Relaxed structures: CuAu(101) on Ti-ended Ti2SnC(0001) (211 MAX structure)

The metal film is strained to fit the substrate, and the learned potential PET-MAD placed it. DFT then relaxed the substrate's upper half and the film's two nearest planes, with the rest of the film rigid.

The strained film alone (28 Au and 28 Cu atoms), relaxed in r2SCAN+rVV10:
56
Lattice="4.7342 2.7333 0 -7.8903 13.6664 0 0 0 31.8337" pbc="T T F"
Au 0.556 2.241 19.432
Au -1.919 3.417 19.445
Au 0.33 7.315 19.438
Au -2.151 8.492 19.44
Au -4.634 9.655 19.433
Au -2.38 13.564 19.434
Au -4.854 14.733 19.424
Cu 2.939 3.623 19.546
Cu 0.51 4.792 19.547
Cu -2 5.97 19.547
Cu -2.235 11.044 19.549
Cu 0.255 9.87 19.552
Cu -4.727 12.212 19.551
Cu -7.18 13.387 19.552
Cu 1.596 1.219 21.719
Cu -0.886 2.391 21.718
Cu 1.374 6.297 21.718
Cu -1.109 7.469 21.721
Cu -3.593 8.639 21.723
Cu -1.339 12.543 21.72
Cu -3.821 13.712 21.72
Au 3.964 2.584 21.791
Au 1.487 3.755 21.802
Au -0.991 4.93 21.797
Au -3.472 6.1 21.796
Au -1.22 10.004 21.796
Au -3.702 11.174 21.794
Au -6.183 12.344 21.802
Au 0.189 1.471 24.024
Cu 2.557 2.838 24.024
Cu 0.077 4.009 24.024
Cu -2.403 5.181 24.024
Au 2.444 5.376 24.024
Au -0.036 6.548 24.024
Au -2.516 7.719 24.024
Au -4.996 8.89 24.024
Cu -0.149 9.086 24.024
Cu -2.628 10.257 24.024
Cu -5.108 11.428 24.024
Au -2.741 12.795 24.024
Au -5.221 13.966 24.024
Cu -2.854 15.333 24.024
Au 1.076 3.008 26.24
Au -1.403 4.179 26.24
Cu 3.443 4.374 26.24
Cu 0.964 5.546 26.24
Cu -1.516 6.717 26.24
Cu -3.996 7.889 26.24
Au 0.851 8.084 26.24
Au -1.629 9.255 26.24
Au -4.109 10.427 26.24
Au -6.588 11.598 26.24
Cu -1.742 11.793 26.24
Cu -4.221 12.965 26.24
Cu -6.701 14.136 26.24
Au -4.334 15.503 26.24

The substrate's slab alone (20 C, 20 Sn and 40 Ti atoms), relaxed in r2SCAN+rVV10:
80
Lattice="4.7342 2.7333 0 -7.8903 13.6664 0 0 0 31.8337" pbc="T T F"
Sn 0.005 1.819 5.5
Sn -1.573 4.552 5.5
Sn 1.583 4.552 5.5
Sn -3.151 7.286 5.5
Sn 0.005 7.286 5.5
Sn -4.729 10.019 5.5
Sn -1.573 10.019 5.5
Sn -6.307 12.752 5.5
Sn -3.151 12.752 5.5
Sn -4.729 15.486 5.5
Ti 1.578 0.911 7.999
Ti 0 3.644 7.999
Ti 3.156 3.644 7.999
Ti -1.578 6.378 7.999
Ti 1.578 6.378 7.999
Ti -3.156 9.111 7.999
Ti 0 9.111 7.999
Ti -4.734 11.844 7.999
Ti -1.578 11.844 7.999
Ti -3.156 14.578 7.999
C 0 0 9.098
C -1.578 2.733 9.098
C 1.578 2.733 9.098
C -3.156 5.467 9.098
C 0 5.467 9.098
C -4.734 8.2 9.098
C -1.578 8.2 9.098
C -6.313 10.933 9.098
C -3.156 10.933 9.098
C -4.734 13.666 9.098
Ti 0 1.822 10.214
Ti 3.156 1.822 10.214
Ti -1.578 4.556 10.214
Ti 1.578 4.556 10.214
Ti -3.156 7.289 10.214
Ti 0 7.289 10.214
Ti -4.734 10.022 10.214
Ti -1.578 10.022 10.214
Ti -6.312 12.755 10.214
Ti -3.156 12.755 10.214
Sn 1.578 0.911 12.525
Sn 0 3.644 12.525
Sn 3.156 3.644 12.525
Sn -1.578 6.378 12.525
Sn 1.578 6.378 12.525
Sn -3.156 9.111 12.525
Sn 0 9.111 12.525
Sn -4.734 11.844 12.525
Sn -1.578 11.844 12.525
Sn -3.156 14.578 12.525
Ti 0 1.822 14.841
Ti 3.156 1.822 14.841
Ti -1.578 4.555 14.841
Ti 1.578 4.555 14.841
Ti -3.156 7.288 14.841
Ti 0 7.288 14.841
Ti -4.734 10.022 14.841
Ti -1.578 10.022 14.841
Ti -6.312 12.755 14.841
Ti -3.156 12.755 14.841
C 0 0 15.992
C -1.578 2.733 15.992
C 1.578 2.733 15.992
C -3.156 5.466 15.992
C 0 5.467 15.992
C -4.734 8.2 15.992
C -1.578 8.2 15.992
C -6.312 10.933 15.992
C -3.156 10.933 15.992
C -4.734 13.666 15.992
Ti 1.578 0.911 17.037
Ti 0 3.644 17.037
Ti 3.156 3.644 17.037
Ti -1.578 6.378 17.037
Ti 1.578 6.378 17.037
Ti -3.156 9.111 17.037
Ti 0 9.111 17.037
Ti -4.734 11.844 17.037
Ti -1.578 11.844 17.037
Ti -3.156 14.577 17.037

The strained film alone (28 Au and 28 Cu atoms), relaxed in r2SCAN+rVV10:
56
Lattice="4.7342 2.7333 0 -7.8903 13.6664 0 0 0 31.8337" pbc="T T F"
Au 0.394 2.145 19.176
Au 2.648 6.049 19.176
Au 0.168 7.221 19.176
Au -2.312 8.392 19.176
Au -4.791 9.563 19.176
Au -2.537 13.468 19.176
Au -5.017 14.64 19.176
Cu 2.789 3.526 19.267
Cu 0.309 4.697 19.267
Cu -2.171 5.868 19.267
Cu 0.084 9.773 19.267
Cu -2.396 10.945 19.267
Cu -4.876 12.116 19.267
Cu -7.356 13.287 19.267
Cu 1.46 1.185 21.458
Cu -1.02 2.357 21.458
Au 3.833 2.552 21.527
Au 1.353 3.723 21.527
Au -1.127 4.895 21.527
Cu 1.234 6.261 21.458
Cu -1.246 7.433 21.458
Cu -3.725 8.604 21.458
Au 1.128 8.799 21.527
Au -1.352 9.971 21.527
Au -3.832 11.142 21.527
Au -6.312 12.314 21.527
Cu -1.471 12.509 21.458
Cu -3.951 13.68 21.458
Au 0.098 1.539 23.758
Cu 2.465 2.906 23.758
Cu -0.015 4.077 23.758
Cu -2.494 5.249 23.758
Au 2.352 5.444 23.758
Au -0.127 6.615 23.758
Au -2.607 7.787 23.758
Au -5.087 8.958 23.758
Cu -0.24 9.153 23.758
Cu -2.72 10.325 23.758
Cu -5.2 11.496 23.758
Au -2.833 12.863 23.758
Au -5.312 14.034 23.758
Cu -2.945 15.401 23.758
Au 0.985 3.076 25.974
Au -1.495 4.247 25.974
Cu 3.352 4.442 25.974
Cu 0.872 5.614 25.974
Cu -1.607 6.785 25.974
Cu -4.087 7.956 25.974
Au 0.76 8.152 25.974
Au -1.72 9.323 25.974
Au -4.2 10.495 25.974
Au -6.68 11.666 25.974
Cu -1.833 11.861 25.974
Cu -4.313 13.033 25.974
Cu -6.793 14.204 25.974
Au -4.425 15.571 25.974
